Relaxed structures from a DFT study of O on N's site in a stack of amorphous HfO2 between TaN(001) electrodes

They can include metastable forms and reference structures, such as a clean host or a free molecule. Learned potentials proposed many of the starting structures, and made any amorphous part.

A periodic cell (Hf57N64O115Ta65), relaxed in r2SCAN:
301
Lattice="11.2093 0 0 0 11.2093 0 0.0931 0.4669 27.5963" pbc="T T T"
Ta 7.05 1.597 0.029
Ta 8.599 4.01 0.001
N 10.973 4.522 0.03
Ta 8.225 8.522 0.043
Ta 4.704 3.129 0.135
Ta 6.342 5.621 0.068
N 8.416 6.271 0.06
Ta 10.525 6.931 0.061
N 5.786 8.035 0.136
Ta 1.002 9.311 0.072
Ta 9.776 10.891 0.073
N 0.711 0.249 0.197
Ta 2.987 0.716 0.151
N 9.303 1.939 0.201
Ta 0.338 2.368 0.221
Ta 1.958 4.805 0.164
Ta 3.555 7.516 0.202
N 3.283 9.748 0.247
Ta 5.378 10.405 0.177
N 7.59 10.634 0.175
Ta 1.575 7.198 2.021
Ta 2.309 2.924 2.123
N 8.879 4.207 2.088
Ta 3.966 5.474 2.08
N 7.943 8.324 2.06
Ta 4.978 1.142 2.185
Ta 6.712 3.677 2.157
N 6.185 5.841 2.185
N 10.6 6.718 2.242
Ta 10.124 8.901 2.196
N 9.658 11.201 2.23
N 2.703 0.801 2.268
Ta 9.146 2.125 2.308
N 0.174 2.323 2.339
N 4.504 3.316 2.317
Ta 8.387 6.246 2.257
N 1.198 9.249 2.296
N 5.536 10.168 2.261
Ta 0.585 0.093 2.407
N 7.128 1.461 2.417
N 1.845 5.077 2.441
N 3.684 7.673 2.413
Ta 5.848 8.002 2.438
Ta 3.341 9.875 2.441
Ta 7.67 10.467 2.377
Ta 10.953 4.541 2.457
N 4.174 5.336 4.316
Ta 7.951 8.476 4.287
Ta 2.847 0.541 4.402
N 4.925 1.161 4.419
Ta 0.133 2.581 4.44
N 6.722 3.798 4.359
Ta 8.938 4.142 4.373
Ta 6.245 5.999 4.384
Ta 10.499 6.628 4.423
N 1.504 7.212 4.376
Ta 9.834 10.934 4.43
N 9.247 1.869 4.505
N 2.362 2.869 4.546
Ta 1.03 9.435 4.498
Ta 5.34 10.208 4.45
N 0.693 0.452 4.59
Ta 2.055 5.108 4.632
N 8.381 6.302 4.595
Ta 3.766 7.476 4.567
N 10.13 8.769 4.555
N 7.559 10.641 4.63
Ta 7.063 1.588 4.679
Ta 4.615 3.272 4.678
N 11.104 4.649 4.735
N 5.821 8.132 4.727
N 3.204 9.592 4.651
N 8.005 8.399 6.351
N 2.935 0.803 6.58
N 0.115 2.33 6.62
N 8.758 4.279 6.588
Ta 3.997 5.57 6.641
N 6.241 5.804 6.625
N 0.964 9.168 6.619
Ta 5.066 1.273 6.705
Ta 9.183 2.117 6.688
Ta 6.701 3.623 6.655
N 1.846 4.877 6.729
N 10.625 6.715 6.657
Ta 1.63 7.056 6.667
N 3.7 7.791 6.738
N 5.357 10.257 6.683
N 9.729 11.049 6.667
Ta 0.782 0.2 6.781
N 7.232 1.283 6.8
Ta 2.236 2.775 6.828
N 4.398 3.429 6.802
Ta 3.106 9.887 6.79
Ta 5.933 8.043 6.888
Ta 10.89 4.529 6.975
Ta 8.384 6.411 6.988
Ta 10.01 8.836 6.981
Ta 7.591 10.368 7.027
Ta 2.768 0.698 8.825
N 9.277 1.964 8.834
Ta 4.777 3.234 8.846
Ta 1.984 5.254 8.82
N 1.598 7.262 8.813
Ta 0.988 9.368 8.803
N 4.926 1.042 8.908
Ta 7.014 1.707 8.87
Ta 0.165 2.504 8.855
N 6.805 3.835 8.855
Ta 9.015 4.154 8.931
N 4.124 5.455 8.861
Ta 6.256 5.995 8.875
Ta 10.544 6.761 8.917
Ta 3.935 7.651 8.88
Ta 5.449 10.049 8.903
Ta 9.836 11.033 8.86
N 0.663 0.368 9.024
N 3.2 9.768 8.991
N 11.174 4.676 9.249
Ta 8.01 8.471 9.248
N 7.598 10.705 9.173
O 2.517 2.974 9.254
N 8.433 6.283 9.278
N 10.116 8.881 9.302
N 5.959 8.041 9.677
O 1.127 9.277 10.845
O 6.843 1.448 10.883
O 2.029 5.165 10.936
O 3.02 0.79 10.965
O 0.358 2.556 10.982
O 9.175 4.135 10.982
O 6.368 5.755 11.009
O 3.672 7.717 10.99
O 5.043 10.169 11.028
O 9.744 11.238 11.018
O 4.63 3.132 11.076
O 10.484 6.809 11.075
Hf 7.793 10.819 11.316
Hf 2.452 3.004 11.448
Hf 8.373 5.941 11.513
Hf 2.999 9.771 11.474
Hf 10.48 8.964 11.555
Hf 11.16 4.679 11.651
Hf 5.738 7.666 11.746
Hf 5.026 1.039 11.768
Hf 10.846 1.318 12.538
Hf 2.79 6.401 12.496
Hf 5.363 4.217 12.839
O 4.732 6.162 12.805
O 0.056 10.542 12.793
O 6.431 11.198 12.816
O 7.515 7.321 12.851
O 2.451 8.357 12.966
O 1.798 1.873 13.087
O 3.191 4.27 13.075
O 7.339 4.29 13.107
O 9.659 5.46 13.12
O 8.941 1.683 13.243
O 0.98 5.736 13.307
O 8.656 10.007 13.287
O 3.385 10.728 13.258
O 10.821 3.321 13.441
O 4.964 2.213 13.475
O 10.595 8.164 13.497
O 5.313 8.595 13.625
Hf 1.544 3.769 14.136
Hf 8.921 3.698 14.156
Hf 7.614 0.482 14.326
Hf 7.288 8.43 14.508
O 0.156 0.911 14.638
Hf 10.787 6.491 14.624
Hf 3.531 8.857 14.599
Hf 10.481 9.947 14.583
Hf 2.367 0.648 14.721
O 5.337 4.332 15.023
O 3.047 6.915 15.014
O 1.674 9.907 15.114
O 7.025 2.085 15.324
O 6.587 10.158 15.346
O 2.808 2.697 15.396
O 4.223 0.446 15.581
O 9.367 5.309 15.588
Hf 4.871 2.417 15.686
O 9.04 8.693 15.697
O 9.082 11.335 15.655
O 0.773 4.99 15.756
O 6.701 7.076 15.77
O 0.587 7.59 16.034
O 9.436 2.774 16.051
Hf 10.858 1.253 16.543
Hf 6.01 5.468 16.541
O 10.924 10.316 16.621
Hf 2.192 6.183 16.713
O 3.627 9.285 16.697
O 1.691 0.876 16.909
Hf 5.462 10.573 17.018
Hf 1.31 9.223 17.097
O 4.145 5.699 17.192
O 5.758 1.406 17.288
O 7.066 3.873 17.285
Hf 10.155 4.499 17.297
Hf 7.807 1.836 17.361
O 0.366 3.018 17.417
Hf 9.059 9.78 17.475
O 7.397 10.913 17.749
O 4.131 3.067 17.912
O 9.591 0.705 18.073
O 2.238 7.612 18.068
Hf 2.109 2.439 18.202
O 5.642 8.865 18.267
O 8.824 5.589 18.449
O 11.264 5.912 18.465
O 10.786 8.728 18.528
O 9.225 3.128 18.633
O 2.267 4.694 18.575
O 6.192 5.79 18.734
O 8.22 8.296 18.653
O 4.343 11.046 18.719
Hf 3.709 8.937 18.896
O 1.907 9.996 18.944
Hf 4.242 5.044 19.23
Hf 4.965 1.623 19.306
O 6.941 2.272 19.316
Hf 7.518 4.288 19.352
Hf 9.734 7.159 19.402
O 0.791 1.601 19.589
O 4.213 7.103 19.61
Hf 6.449 7.704 19.731
Hf 9.99 1.582 19.91
O 3.117 2.192 20.085
Hf 1.281 5.652 20.138
O 10.406 10.803 20.365
Hf 0.782 9.622 20.509
O 5.451 3.932 20.605
O 8.378 0.715 20.77
O 8.01 6.654 20.773
O 1.669 7.646 20.874
O 0.757 3.927 20.975
O 3.195 5.343 21.035
O 10.626 6.007 21.033
O 4.208 9.217 20.96
O 7.075 9.267 21.007
O 5.538 0.843 21.092
O 8.431 3.55 21.061
O 10.229 8.526 21.109
Hf 1.585 1.964 21.515
O 5.621 6.866 21.524
Hf 8.867 10.163 21.66
Hf 7.164 1.89 21.823
O 10.663 2.045 21.827
Hf 3.565 7.404 21.848
O 1.688 10.965 21.762
Hf 10.115 4.188 22.031
Hf 5.591 10.242 22.138
Hf 4.587 4.253 22.544
Hf 7.235 6.889 22.706
O 2.897 3.07 22.783
Hf 10.457 7.311 22.766
O 7.178 11.273 22.897
O 9.168 5.762 23.15
O 8.707 8.445 23.18
O 9.853 11.054 23.191
O 5.841 2.595 23.269
O 6.493 5.057 23.333
O 2.649 8.669 23.314
O 8.686 2.686 23.41
O 3.902 6.017 23.379
O 5.919 8.548 23.447
O 4.234 11.132 23.418
O 11.19 3.767 23.648
O 0.794 6.372 23.63
O 1.213 1.344 23.654
Hf 2.326 10.705 23.809
O 11.214 8.881 23.882
Hf 10.389 1.69 24.047
Hf 7.392 3.757 24.706
Hf 2.268 2.922 24.806
Hf 9.566 9.753 24.82
Hf 5.245 1.213 24.89
O 4.23 3.758 24.883
Hf 1.51 7.881 25.016
Hf 11.081 5.045 25.267
O 3.078 1.171 25.365
Hf 4.199 5.763 25.409
O 7.116 1.885 25.493
Hf 5.833 8.6 25.477
O 9.849 0.484 25.607
O 9.118 4.439 25.568
O 2.015 5.157 25.578
O 6.116 6.551 25.555
O 3.718 7.82 25.606
O 7.834 9 25.628
O 1.667 9.887 25.56
O 0.382 2.836 25.749
O 10.754 6.996 25.651
O 5.505 10.578 25.686
N 6.653 4.142 26.684
N 10.344 9.382 26.726
N 5.031 1.646 26.917
N 1.598 7.518 27.322
N 2.614 3.237 27.417
N 4.221 5.771 27.511

A periodic cell (Hf57N64O115Ta65), relaxed in r2SCAN:
301
Lattice="11.2093 0 0 0 11.2093 0 0.0931 0.4669 27.5963" pbc="T T T"
Ta 7.096 1.632 0.016
N 11.014 4.54 0.036
Ta 6.397 5.647 0.045
N 8.457 6.296 0.032
Ta 8.268 8.554 0.023
N 0.75 0.267 0.126
Ta 2.977 0.742 0.122
Ta 4.736 3.188 0.093
Ta 2.002 4.867 0.142
Ta 10.556 6.949 0.056
N 5.831 8.059 0.118
Ta 1.009 9.347 0.066
Ta 9.801 10.925 0.063
N 9.35 1.966 0.201
Ta 0.41 2.371 0.208
Ta 3.574 7.591 0.18
N 3.299 9.759 0.198
Ta 5.426 10.414 0.163
N 7.62 10.656 0.157
N 8.002 8.36 2.042
Ta 5.005 1.17 2.08
Ta 2.408 2.852 2.102
Ta 6.753 3.705 2.15
N 8.9 4.235 2.071
Ta 3.987 5.482 2.056
Ta 1.663 7.168 2.07
N 6.229 5.861 2.158
Ta 8.441 6.279 2.234
N 10.656 6.756 2.211
Ta 10.16 8.928 2.164
N 9.666 11.219 2.227
Ta 9.216 2.154 2.315
N 0.245 2.378 2.34
N 4.557 3.345 2.274
N 1.243 9.276 2.266
N 5.559 10.197 2.277
Ta 0.596 0.14 2.352
N 2.781 0.734 2.356
N 7.178 1.502 2.385
Ta 10.966 4.57 2.424
N 1.876 4.983 2.394
N 3.783 7.696 2.352
Ta 5.926 8.009 2.412
Ta 3.413 9.894 2.364
Ta 7.673 10.503 2.361
N 5.067 1.18 4.202
N 4.241 5.318 4.243
N 1.541 7.241 4.336
Ta 7.983 8.507 4.269
Ta 0.166 2.589 4.448
N 6.749 3.832 4.38
Ta 8.983 4.155 4.351
Ta 6.248 6.044 4.38
Ta 10.532 6.617 4.371
Ta 9.896 10.974 4.42
N 0.808 0.478 4.486
N 9.304 1.898 4.519
N 2.412 2.902 4.45
Ta 3.803 7.499 4.496
N 10.142 8.776 4.542
Ta 0.995 9.466 4.455
N 3.199 9.678 4.518
Ta 5.375 10.281 4.462
Ta 2.984 0.724 4.609
Ta 4.644 3.212 4.576
Ta 2.133 5.124 4.572
N 8.412 6.327 4.562
N 7.607 10.68 4.631
Ta 7.134 1.618 4.669
N 11.167 4.655 4.7
N 5.849 8.193 4.684
N 8.033 8.46 6.344
Ta 4.928 1.188 6.537
N 8.837 4.317 6.55
Ta 4.059 5.585 6.515
N 6.304 5.851 6.61
N 10.663 6.75 6.601
Ta 1.652 7.094 6.616
N 1.04 9.191 6.562
Ta 3.134 9.944 6.646
N 9.742 11.119 6.617
Ta 0.753 0.201 6.656
Ta 9.144 2.106 6.704
N 0.198 2.406 6.657
Ta 6.824 3.623 6.691
N 3.719 7.799 6.676
N 5.408 10.261 6.721
N 2.787 0.907 6.773
N 7.076 1.377 6.825
N 4.578 3.408 6.789
N 1.883 5.022 6.787
Ta 8.448 6.458 6.928
Ta 5.957 8.093 6.853
Ta 10.076 8.9 6.889
Ta 2.391 2.994 6.964
Ta 10.925 4.556 6.956
Ta 7.651 10.458 7.005
N 4.175 5.609 8.632
N 1.597 7.221 8.678
Ta 0.973 9.372 8.722
N 4.97 1.171 8.756
N 6.693 3.754 8.823
Ta 6.238 6.075 8.819
Ta 10.507 6.874 8.835
Ta 3.916 7.692 8.823
Ta 9.736 11.079 8.834
N 0.659 0.341 8.854
Ta 2.81 0.943 8.908
Ta 7.081 1.676 8.894
N 9.279 2.007 8.91
Ta 0.356 2.537 8.918
Ta 8.981 4.129 8.85
N 3.194 9.8 8.89
Ta 5.411 10.031 8.91
Ta 4.459 3.324 9.004
Ta 1.995 5.072 9.001
N 11.042 4.78 9.195
N 8.414 6.293 9.189
Ta 7.984 8.514 9.159
N 7.529 10.698 9.185
N 10.089 8.961 9.31
N 5.922 8.055 9.699
O 3.273 4.256 10.295
O 1.104 9.265 10.783
O 6.775 1.319 10.901
O 9.076 4.259 10.947
O 6.346 5.802 10.924
O 3.008 0.64 11.005
O 1.523 5.631 11.003
O 3.6 7.7 10.957
O 4.995 10.106 11.044
O 9.732 11.239 11.019
O 0.248 2.659 11.099
O 10.317 6.868 11.061
Hf 2.428 2.675 11.164
O 4.746 2.818 11.308
Hf 7.78 10.788 11.322
Hf 8.296 6.103 11.409
Hf 10.459 9.015 11.533
Hf 2.951 9.698 11.478
Hf 10.956 4.803 11.592
Hf 5.604 7.593 11.743
Hf 4.963 0.893 11.98
Hf 2.658 6.352 12.493
Hf 10.809 1.323 12.583
O 4.629 6.021 12.715
O 7.43 7.372 12.806
O 0.081 10.541 12.787
O 6.446 11.067 12.88
Hf 5.21 4.058 12.961
O 2.945 4.217 13.014
O 2.382 8.317 12.981
O 1.73 1.857 13.125
O 9.519 5.488 13.095
O 7.173 4.144 13.233
O 8.909 1.707 13.293
O 8.69 10.013 13.277
O 3.392 10.697 13.282
O 10.831 3.372 13.44
O 0.868 5.661 13.394
O 10.594 8.145 13.476
O 4.851 2.082 13.696
O 5.218 8.501 13.662
Hf 8.864 3.718 14.149
Hf 1.511 3.706 14.25
Hf 7.6 0.471 14.365
Hf 7.21 8.4 14.511
Hf 10.711 6.495 14.643
Hf 3.452 8.752 14.64
Hf 10.457 9.911 14.558
Hf 2.331 0.587 14.738
O 0.106 0.895 14.655
O 2.983 6.832 15.044
O 5.163 4.283 15.105
O 1.63 9.87 15.119
O 6.943 1.997 15.421
O 6.542 10.117 15.374
O 2.686 2.676 15.521
O 9.322 5.278 15.59
O 4.127 0.418 15.704
O 6.656 7.009 15.74
O 9.007 8.62 15.653
O 9.037 11.276 15.673
Hf 4.822 2.365 15.826
O 0.719 4.908 15.827
O 0.558 7.543 16.041
O 9.386 2.745 16.051
Hf 10.802 1.206 16.558
Hf 5.939 5.436 16.57
O 10.874 10.269 16.594
O 3.552 9.22 16.727
Hf 2.118 6.133 16.777
O 1.617 0.8 16.943
Hf 1.243 9.191 17.133
Hf 5.419 10.524 17.057
O 4.089 5.701 17.238
O 6.977 3.826 17.306
Hf 10.107 4.45 17.304
O 5.721 1.339 17.386
Hf 7.762 1.784 17.424
Hf 9.014 9.714 17.444
O 0.295 2.95 17.48
O 7.361 10.864 17.775
O 4.091 3.025 17.914
O 9.558 0.648 18.088
O 2.156 7.57 18.124
Hf 2.067 2.39 18.202
O 5.582 8.824 18.271
O 8.784 5.543 18.449
O 11.227 5.876 18.455
O 10.69 8.68 18.454
O 9.16 3.078 18.648
O 2.227 4.659 18.585
O 8.154 8.239 18.621
O 6.148 5.774 18.742
O 4.274 11.001 18.754
Hf 3.65 8.9 18.919
O 1.836 9.948 18.986
Hf 4.199 5.018 19.261
Hf 4.91 1.577 19.352
O 6.887 2.249 19.373
Hf 7.463 4.267 19.369
Hf 9.685 7.135 19.387
O 0.812 1.545 19.62
O 4.169 7.075 19.636
Hf 6.412 7.688 19.744
Hf 10.016 1.546 19.904
O 3.096 2.217 20.101
Hf 1.245 5.649 20.139
O 10.414 10.779 20.376
O 5.428 3.937 20.621
Hf 0.796 9.628 20.611
O 8.388 0.716 20.762
O 7.983 6.65 20.77
O 1.639 7.636 20.899
O 0.727 3.915 20.963
O 10.591 5.993 21.017
O 4.196 9.197 20.968
O 7.062 9.263 20.989
O 5.51 0.82 21.116
O 8.38 3.57 21.076
O 3.153 5.326 21.052
O 10.211 8.512 21.084
Hf 1.578 1.99 21.547
O 5.604 6.857 21.535
Hf 8.849 10.158 21.66
Hf 7.151 1.882 21.804
O 10.655 2.036 21.824
O 1.707 10.985 21.802
Hf 3.547 7.384 21.856
Hf 10.079 4.183 22.024
Hf 5.584 10.217 22.153
Hf 4.583 4.251 22.572
Hf 7.223 6.888 22.715
Hf 10.439 7.307 22.743
O 2.896 3.07 22.805
O 7.191 11.252 22.873
O 9.14 5.766 23.141
O 8.706 8.45 23.169
O 9.864 11.056 23.177
O 5.847 2.588 23.267
O 6.487 5.055 23.332
O 2.65 8.67 23.303
O 8.687 2.689 23.393
O 3.9 6.027 23.385
O 5.932 8.548 23.445
O 4.253 11.13 23.439
O 11.161 3.773 23.631
O 0.778 6.358 23.587
O 1.22 1.353 23.685
O 11.23 8.872 23.84
Hf 2.345 10.719 23.837
Hf 10.39 1.697 24.034
Hf 7.417 3.775 24.688
Hf 9.598 9.761 24.806
Hf 5.279 1.223 24.906
Hf 2.304 2.916 24.853
O 4.247 3.789 24.863
Hf 1.531 7.85 24.978
Hf 11.104 5.053 25.25
O 3.102 1.159 25.376
Hf 4.218 5.795 25.418
O 7.146 1.901 25.481
O 6.156 6.571 25.527
Hf 5.867 8.614 25.481
O 1.671 9.86 25.548
O 9.866 0.502 25.592
O 9.142 4.461 25.552
O 2.036 5.313 25.559
O 10.798 7.012 25.642
O 3.746 7.859 25.598
O 7.868 9.022 25.611
O 0.406 2.901 25.738
O 5.553 10.598 25.673
N 6.688 4.157 26.666
N 10.377 9.403 26.708
N 5.055 1.667 26.941
N 2.651 3.293 27.286
N 1.621 7.57 27.354
N 4.269 5.862 27.515
Ta 8.73 4.492 27.583

A periodic cell (Hf57N64O115Ta65), relaxed in r2SCAN:
301
Lattice="11.2093 0 0 0 11.2093 0 0.0931 0.4669 27.5963" pbc="T T T"
Ta 7.043 1.609 0.03
Ta 8.598 4.018 0.001
N 10.968 4.533 0.025
N 8.413 6.284 0.044
Ta 8.223 8.537 0.04
Ta 2.98 0.73 0.149
Ta 4.7 3.138 0.14
Ta 6.343 5.631 0.064
Ta 10.516 6.944 0.058
N 5.779 8.044 0.127
Ta 1 9.325 0.075
Ta 9.768 10.903 0.069
N 0.709 0.262 0.182
N 9.294 1.95 0.2
Ta 0.333 2.373 0.219
Ta 1.953 4.808 0.162
Ta 3.55 7.533 0.2
N 3.278 9.763 0.247
Ta 5.371 10.423 0.173
N 7.584 10.646 0.171
Ta 1.564 7.213 2.018
Ta 2.308 2.933 2.13
N 8.875 4.219 2.086
Ta 3.948 5.491 2.073
N 7.936 8.338 2.052
Ta 4.966 1.148 2.194
Ta 6.707 3.69 2.155
N 6.169 5.851 2.181
Ta 8.371 6.254 2.24
N 10.587 6.734 2.239
Ta 10.117 8.918 2.2
N 5.536 10.179 2.249
N 9.647 11.225 2.218
N 2.695 0.805 2.268
Ta 9.144 2.14 2.318
N 0.17 2.337 2.331
N 4.501 3.33 2.308
N 1.199 9.264 2.3
Ta 0.574 0.1 2.384
N 7.121 1.476 2.423
Ta 10.946 4.558 2.448
N 1.837 5.089 2.433
N 3.676 7.688 2.412
Ta 5.841 8.015 2.429
Ta 3.347 9.89 2.44
Ta 7.663 10.483 2.371
N 6.727 3.82 4.349
N 4.151 5.353 4.314
Ta 7.941 8.494 4.276
Ta 2.818 0.566 4.421
N 4.914 1.164 4.446
Ta 0.13 2.599 4.422
Ta 8.925 4.156 4.368
Ta 6.234 6.013 4.379
Ta 10.501 6.642 4.432
N 1.486 7.231 4.366
Ta 5.345 10.207 4.428
Ta 9.818 10.948 4.415
N 9.244 1.886 4.526
N 2.341 2.886 4.529
Ta 1.024 9.455 4.495
N 0.672 0.468 4.556
Ta 4.617 3.294 4.635
Ta 2.024 5.129 4.628
N 8.371 6.319 4.571
Ta 3.732 7.486 4.574
N 10.12 8.782 4.56
N 7.554 10.661 4.635
Ta 7.055 1.616 4.687
N 11.089 4.66 4.719
N 5.799 8.141 4.71
N 3.208 9.621 4.651
N 7.989 8.414 6.338
N 2.909 0.82 6.585
N 0.13 2.332 6.619
Ta 6.641 3.622 6.64
N 8.697 4.284 6.559
Ta 3.968 5.587 6.628
N 6.213 5.812 6.611
N 10.587 6.713 6.64
N 0.914 9.194 6.597
N 9.729 11.061 6.644
Ta 0.765 0.198 6.743
Ta 5.031 1.288 6.734
Ta 9.19 2.131 6.723
N 4.352 3.451 6.733
N 1.81 4.903 6.73
Ta 1.587 7.114 6.655
N 3.696 7.801 6.74
N 5.351 10.265 6.697
N 7.21 1.312 6.806
Ta 3.076 9.872 6.78
Ta 2.24 2.797 6.92
Ta 5.926 8.057 6.869
Ta 10.841 4.503 6.953
Ta 8.36 6.419 6.966
Ta 9.986 8.844 6.97
Ta 7.603 10.392 7.005
Ta 2.823 0.672 8.825
Ta 4.656 3.204 8.802
N 6.72 3.774 8.841
Ta 1.955 5.383 8.789
N 4.125 5.484 8.835
Ta 1.003 9.316 8.787
Ta 9.728 11.06 8.84
N 4.974 0.994 8.937
Ta 7.005 1.67 8.877
N 9.309 1.956 8.887
Ta 0.343 2.39 8.856
Ta 8.991 4.106 8.86
Ta 6.253 5.997 8.852
Ta 10.525 6.826 8.873
N 1.57 7.348 8.859
Ta 3.949 7.653 8.864
Ta 5.457 10 8.907
N 0.604 0.249 8.954
N 3.227 9.716 9.027
O 2.467 3.435 9.083
N 11.15 4.679 9.182
N 8.435 6.243 9.231
Ta 8.001 8.436 9.244
N 7.555 10.685 9.175
N 10.107 8.954 9.315
N 5.947 8.002 9.69
O 6.827 1.402 10.912
O 1.116 9.305 10.855
O 3.071 0.61 10.991
O 0.351 2.603 10.996
Hf 2.473 2.6 11.022
O 9.178 4.199 10.958
O 1.926 5.153 10.95
O 6.369 5.742 10.991
O 10.491 6.803 11.04
O 3.667 7.661 10.982
O 9.717 11.198 11.032
O 4.555 3.039 11.096
O 5.11 10.083 11.072
Hf 7.757 10.754 11.323
Hf 11.07 4.79 11.5
Hf 8.332 6.025 11.457
Hf 3.014 9.674 11.463
Hf 10.461 9.022 11.554
Hf 5.043 0.968 11.842
Hf 5.721 7.657 11.753
Hf 10.856 1.332 12.548
Hf 2.781 6.331 12.46
O 4.734 6.121 12.795
O 0.055 10.564 12.822
Hf 5.323 4.164 12.888
O 7.492 7.309 12.864
O 6.449 11.161 12.867
O 1.831 1.889 13.013
O 2.444 8.294 12.97
O 3.133 4.305 13.123
O 9.633 5.487 13.07
O 7.299 4.212 13.169
O 8.983 1.726 13.274
O 10.922 3.382 13.339
O 0.957 5.673 13.259
O 8.67 9.98 13.272
O 3.402 10.677 13.267
O 4.954 2.174 13.523
O 10.61 8.153 13.48
O 5.302 8.562 13.668
Hf 8.969 3.734 14.102
Hf 1.615 3.714 14.176
Hf 7.654 0.484 14.34
Hf 7.285 8.421 14.518
O 0.22 0.999 14.632
Hf 10.83 6.472 14.585
Hf 3.516 8.794 14.609
Hf 10.502 9.909 14.595
Hf 2.388 0.607 14.684
O 5.294 4.308 15.047
O 3.044 6.88 15.058
O 1.657 9.895 15.103
O 6.999 2.022 15.376
O 2.785 2.67 15.421
O 6.612 10.158 15.358
O 4.212 0.446 15.612
O 9.421 5.308 15.555
O 9.141 11.322 15.618
Hf 4.884 2.391 15.75
O 0.831 4.931 15.732
O 9.047 8.689 15.7
O 6.721 7.054 15.78
O 9.442 2.783 16.024
O 0.588 7.563 16.025
Hf 10.875 1.252 16.534
Hf 6.001 5.457 16.547
O 10.941 10.311 16.624
Hf 2.188 6.151 16.749
O 3.61 9.275 16.699
O 1.692 0.859 16.923
Hf 5.47 10.555 17.024
Hf 1.315 9.204 17.104
O 4.144 5.689 17.214
O 5.763 1.375 17.336
O 7.052 3.862 17.284
Hf 10.149 4.483 17.289
Hf 7.808 1.829 17.387
O 0.36 3.009 17.439
Hf 9.076 9.767 17.479
O 7.415 10.901 17.743
O 4.121 3.031 17.883
O 9.596 0.707 18.059
O 2.232 7.598 18.086
Hf 2.108 2.417 18.209
O 5.639 8.851 18.26
O 8.825 5.581 18.433
O 0.065 5.891 18.447
O 10.785 8.706 18.509
O 9.214 3.121 18.629
O 2.279 4.681 18.586
O 6.194 5.788 18.734
O 8.224 8.292 18.654
O 4.345 11.026 18.732
Hf 3.708 8.934 18.907
O 1.901 9.983 18.949
Hf 4.96 1.607 19.325
O 6.935 2.278 19.329
Hf 4.247 5.052 19.251
Hf 7.516 4.29 19.36
Hf 9.736 7.149 19.394
O 0.801 1.58 19.6
O 4.218 7.1 19.617
Hf 6.454 7.702 19.736
Hf 10.003 1.572 19.906
O 3.121 2.193 20.087
Hf 1.284 5.65 20.139
O 10.405 10.793 20.347
Hf 0.79 9.624 20.527
O 5.449 3.938 20.608
O 8.386 0.717 20.762
O 8.01 6.643 20.764
O 1.672 7.649 20.878
O 0.757 3.924 20.968
O 3.19 5.348 21.044
O 10.628 6.007 21.023
O 4.214 9.216 20.963
O 7.077 9.267 21.002
O 5.546 0.838 21.1
O 8.43 3.559 21.062
O 10.233 8.523 21.102
Hf 1.584 1.968 21.523
O 5.626 6.868 21.525
Hf 8.868 10.163 21.657
Hf 7.176 1.889 21.83
O 10.662 2.047 21.822
O 1.691 10.969 21.767
Hf 3.565 7.408 21.861
Hf 10.116 4.19 22.029
Hf 5.596 10.236 22.15
Hf 4.587 4.253 22.56
Hf 7.238 6.888 22.71
O 2.893 3.072 22.779
Hf 10.462 7.316 22.764
O 7.196 11.264 22.89
O 9.172 5.766 23.144
O 8.709 8.447 23.174
O 9.862 11.056 23.183
O 5.844 2.595 23.265
O 6.5 5.058 23.333
O 2.652 8.678 23.313
O 8.685 2.686 23.406
O 3.908 6.024 23.382
O 5.92 8.548 23.445
O 4.237 11.139 23.415
O 11.193 3.772 23.644
O 0.798 6.378 23.624
O 1.21 1.349 23.652
Hf 2.33 10.715 23.817
O 11.216 8.887 23.876
Hf 10.387 1.694 24.047
Hf 7.391 3.761 24.712
Hf 2.262 2.93 24.805
Hf 9.566 9.759 24.818
Hf 5.241 1.222 24.893
O 4.226 3.769 24.86
Hf 1.507 7.888 25.019
Hf 11.079 5.052 25.267
O 3.072 1.177 25.358
Hf 4.194 5.771 25.416
O 7.115 1.889 25.491
O 6.112 6.558 25.548
Hf 5.832 8.606 25.484
O 9.839 0.493 25.6
O 9.117 4.445 25.563
O 2.012 5.163 25.572
O 10.755 7.004 25.644
O 3.713 7.828 25.603
O 7.831 9.013 25.622
O 1.667 9.894 25.56
O 0.375 2.844 25.745
O 5.498 10.587 25.683
N 6.645 4.15 26.681
N 10.344 9.392 26.722
N 5.023 1.663 26.911
N 1.594 7.528 27.322
N 2.608 3.246 27.407
N 4.217 5.784 27.514
